Relaxed crystal structures

Cs2AgPdCl5 (P4/mmm), relaxed in r2SCAN+rVV10:
{"group": "P4/mmm", "cell": {"a": 7.261, "c": 4.95}, "sites": [["Cs", "2e", 0, 0.5, 0.5], ["Pd", "1a", 0, 0, 0], ["Ag", "1c", 0.5, 0.5, 0], ["Cl", "4j", 0.2264, 0.2264, 0], ["Cl", "1d", 0.5, 0.5, 0.5]]}

Cs2CuPdCl5 (P4/mmm), relaxed in r2SCAN+rVV10:
{"group": "P4/mmm", "cell": {"a": 7.137, "c": 4.671}, "sites": [["Cs", "2e", 0, 0.5, 0.5], ["Pd", "1a", 0, 0, 0], ["Cu", "1c", 0.5, 0.5, 0], ["Cl", "4j", 0.2333, 0.2333, 0], ["Cl", "1d", 0.5, 0.5, 0.5]]}

Cs2BiCl6 (Fm-3m), relaxed in r2SCAN+rVV10:
{"group": "Fm-3m", "cell": {"a": 10.378}, "sites": [["Cs", "8c", 0.25, 0.25, 0.25], ["Bi", "4a", 0, 0, 0], ["Cl", "24e", 0.251, 0, 0]]}

Cs2MgScCl6 (P-6m2), relaxed in r2SCAN+rVV10:
{"group": "P-6m2", "cell": {"a": 7.267, "c": 12.127}, "sites": [["Cs", "1e", "2/3", "1/3", 0], ["Cs", "1f", "2/3", "1/3", 0.5], ["Cs", "2h", "1/3", "2/3", 0.2566], ["Sc", "2g", 0, 0, 0.1161], ["Mg", "2g", 0, 0, 0.3723], ["Cl", "3j", 0.1678, 0.8322, 0], ["Cl", "6n", 0.8394, 0.1606, 0.2512], ["Cl", "3k", 0.1564, 0.8436, 0.5]]}

CsScCl3 (P63/mmc), relaxed in r2SCAN:
{"group": "P6_3/mmc", "cell": {"a": 7.473, "c": 11.753}, "sites": [["Cs", "2a", 0, 0, 0], ["Cs", "2c", "1/3", "2/3", 0.25], ["Sc", "4f", "1/3", "2/3", 0.6282], ["Cl", "6g", 0.5, 0, 0], ["Cl", "6h", 0.1699, 0.3398, 0.75]]}

CsScCl3 (P63/mmc), relaxed in r2SCAN+rVV10:
{"group": "P6_3/mmc", "cell": {"a": 7.381, "c": 11.689}, "sites": [["Cs", "2a", 0, 0, 0], ["Cs", "2c", "1/3", "2/3", 0.25], ["Sc", "4f", "1/3", "2/3", 0.6281], ["Cl", "6g", 0.5, 0, 0], ["Cl", "6h", 0.1679, 0.3358, 0.75]]}

CsRbSc2Cl6 (P63/mmc), relaxed in r2SCAN+rVV10:
{"group": "P6_3/mmc", "cell": {"a": 7.314, "c": 11.655}, "sites": [["Rb", "2a", 0, 0, 0], ["Cs", "2c", "1/3", "2/3", 0.25], ["Sc", "4f", "1/3", "2/3", 0.6284], ["Cl", "6g", 0.5, 0, 0], ["Cl", "6h", 0.1656, 0.3312, 0.75]]}
